Relaxed surfaces of NbBO4 (I41/amd)

Miller indices refer to the conventional cell with roughly a = 6.2 Å, c = 5.5 Å. A slab's termination, or an adsorbate's site, needn't be the most stable one. Unless it was free, the lattice is the bulk crystal's, which may come from another functional.

A (100) slab with NH3 added as an adsorbate (12 B, 3 H, 1 N, 12 Nb and 48 O atoms), relaxed in r2SCAN with the first 44 atoms held:
76
Lattice="5.4742 6.2382 0 -5.4742 6.2382 0 0 0 23.2402" pbc="T T F"
O 0.405 1.56 6.175
O -0.405 4.679 6.175
O 0.405 7.798 6.175
O -0.405 10.917 6.175
B -0.669 1.56 7.137
O -1.682 2.644 7.103
O 1.682 3.595 7.103
B 0.669 4.679 7.137
O -3.792 5.763 7.103
O 1.682 5.763 7.103
O -1.682 6.714 7.103
O 3.792 6.714 7.103
B -0.669 7.798 7.137
O -1.682 8.882 7.103
O 1.682 9.833 7.103
B 0.669 10.917 7.137
Nb -1.973 4.679 7.285
Nb 3.501 4.679 7.285
Nb -3.501 7.798 7.285
Nb 1.973 7.798 7.285
O 0.208 1.56 8.387
O -0.208 4.679 8.387
O 0.208 7.798 8.387
O -0.208 10.917 8.387
O -2.437 4.679 9.253
O 3.037 4.679 9.253
O -3.037 7.798 9.253
O 2.437 7.798 9.253
Nb 0.655 1.56 10.37
O -1.117 2.676 10.37
O 1.117 3.562 10.37
B -3.41 4.679 10.37
Nb -0.655 4.679 10.37
B 2.064 4.679 10.37
O -4.357 5.795 10.37
O 1.117 5.795 10.37
O -1.117 6.681 10.37
O 4.357 6.681 10.37
B -2.064 7.798 10.37
Nb 0.655 7.798 10.37
B 3.41 7.798 10.37
O -1.117 8.915 10.37
O 1.117 9.8 10.37
Nb -0.655 10.917 10.37
O -2.435 4.679 11.484
O 3.038 4.679 11.486
O -3.031 7.795 11.487
O 2.443 7.801 11.487
O -0.219 4.678 12.335
O 0.21 1.54 12.361
O 0.21 7.818 12.361
O -0.213 10.917 12.368
Nb -1.958 4.679 13.443
Nb -3.479 7.801 13.443
Nb 1.995 7.795 13.443
B 0.683 4.679 13.545
Nb 3.519 4.68 13.515
B -0.645 1.556 13.615
O -1.657 2.641 13.648
O 1.673 3.583 13.555
O -3.754 5.765 13.606
O 1.672 5.776 13.553
O -1.657 6.717 13.647
B -0.645 7.802 13.615
O 1.72 9.831 13.607
B 0.697 10.917 13.59
O 3.807 6.713 13.687
O -1.668 8.883 13.686
O 0.436 1.556 14.578
O -0.363 4.679 14.553
O 0.435 7.802 14.578
O -0.29 10.917 14.597
N 2.942 4.674 15.75
H 1.946 4.714 15.947
H 3.338 3.832 16.153
H 3.42 5.456 16.184

A (100) slab (12 B, 12 Nb and 48 O atoms), relaxed in HSE06+D4 with the first 44 atoms held:
72
Lattice="5.4742 6.2382 0 -5.4742 6.2382 0 0 0 23.2402" pbc="T T F"
O 0.405 1.56 6.175
O -0.405 4.679 6.175
O 0.405 7.798 6.175
O -0.405 10.917 6.175
B -0.669 1.56 7.137
O -1.682 2.644 7.103
O 1.682 3.595 7.103
B 0.669 4.679 7.137
O -3.792 5.763 7.103
O 1.682 5.763 7.103
O -1.682 6.714 7.103
O 3.792 6.714 7.103
B -0.669 7.798 7.137
O -1.682 8.882 7.103
O 1.682 9.833 7.103
B 0.669 10.917 7.137
Nb -1.973 4.679 7.285
Nb 3.501 4.679 7.285
Nb -3.501 7.798 7.285
Nb 1.973 7.798 7.285
O 0.208 1.56 8.387
O -0.208 4.679 8.387
O 0.208 7.798 8.387
O -0.208 10.917 8.387
O -2.437 4.679 9.253
O 3.037 4.679 9.253
O -3.037 7.798 9.253
O 2.437 7.798 9.253
Nb 0.655 1.56 10.37
O -1.117 2.676 10.37
O 1.117 3.562 10.37
B -3.41 4.679 10.37
Nb -0.655 4.679 10.37
B 2.064 4.679 10.37
O -4.357 5.795 10.37
O 1.117 5.795 10.37
O -1.117 6.681 10.37
O 4.357 6.681 10.37
B -2.064 7.798 10.37
Nb 0.655 7.798 10.37
B 3.41 7.798 10.37
O -1.117 8.915 10.37
O 1.117 9.8 10.37
Nb -0.655 10.917 10.37
O -2.427 4.679 11.475
O 3.047 4.679 11.475
O -3.047 7.798 11.475
O 2.427 7.798 11.475
O 0.214 1.56 12.328
O -0.214 4.679 12.328
O 0.214 7.798 12.328
O -0.214 10.917 12.328
Nb -1.972 4.679 13.425
Nb 3.502 4.679 13.425
Nb -3.502 7.798 13.425
Nb 1.972 7.798 13.425
B -0.674 1.56 13.565
O -1.69 2.641 13.601
O 1.69 3.597 13.601
B 0.674 4.679 13.565
O -3.784 5.76 13.601
O 1.69 5.76 13.601
O -1.69 6.716 13.601
O 3.784 6.716 13.601
B -0.674 7.798 13.565
O -1.69 8.879 13.601
O 1.69 9.836 13.601
B 0.674 10.917 13.565
O 0.41 1.56 14.519
O -0.41 4.679 14.519
O 0.41 7.798 14.519
O -0.41 10.917 14.519

A (100) slab with NH3 added as an adsorbate (12 B, 3 H, 1 N, 12 Nb and 48 O atoms), relaxed in HSE06+D4 with the first 44 atoms held:
76
Lattice="5.4742 6.2382 0 -5.4742 6.2382 0 0 0 23.2402" pbc="T T F"
O 0.405 1.56 6.175
O -0.405 4.679 6.175
O 0.405 7.798 6.175
O -0.405 10.917 6.175
B -0.669 1.56 7.137
O -1.682 2.644 7.103
O 1.682 3.595 7.103
B 0.669 4.679 7.137
O -3.792 5.763 7.103
O 1.682 5.763 7.103
O -1.682 6.714 7.103
O 3.792 6.714 7.103
B -0.669 7.798 7.137
O -1.682 8.882 7.103
O 1.682 9.833 7.103
B 0.669 10.917 7.137
Nb -1.973 4.679 7.285
Nb 3.501 4.679 7.285
Nb -3.501 7.798 7.285
Nb 1.973 7.798 7.285
O 0.208 1.56 8.387
O -0.208 4.679 8.387
O 0.208 7.798 8.387
O -0.208 10.917 8.387
O -2.437 4.679 9.253
O 3.037 4.679 9.253
O -3.037 7.798 9.253
O 2.437 7.798 9.253
Nb 0.655 1.56 10.37
O -1.117 2.676 10.37
O 1.117 3.562 10.37
B -3.41 4.679 10.37
Nb -0.655 4.679 10.37
B 2.064 4.679 10.37
O -4.357 5.795 10.37
O 1.117 5.795 10.37
O -1.117 6.681 10.37
O 4.357 6.681 10.37
B -2.064 7.798 10.37
Nb 0.655 7.798 10.37
B 3.41 7.798 10.37
O -1.117 8.915 10.37
O 1.117 9.8 10.37
Nb -0.655 10.917 10.37
O -2.424 4.679 11.472
O 3.048 4.679 11.475
O -3.041 7.795 11.476
O 2.433 7.8 11.475
O 0.217 1.543 12.337
O -0.224 4.679 12.313
O 0.216 7.815 12.336
O -0.216 10.917 12.342
Nb -1.959 4.678 13.412
Nb -3.482 7.802 13.413
Nb 1.992 7.793 13.412
O 1.679 3.585 13.524
B 0.686 4.679 13.513
Nb 3.521 4.678 13.48
O 1.678 5.774 13.524
B -0.651 1.556 13.579
O -1.667 2.637 13.613
O -3.747 5.762 13.574
O -1.667 6.72 13.613
O 3.8 6.714 13.647
B -0.652 7.802 13.578
O -1.674 8.881 13.647
O 1.727 9.833 13.573
B 0.702 10.917 13.553
O 0.439 1.556 14.534
O -0.372 4.678 14.509
O 0.439 7.802 14.533
O -0.296 10.916 14.549
N 2.96 4.677 15.698
H 1.969 4.652 15.908
H 3.38 5.503 16.106
H -2.042 10.119 16.109
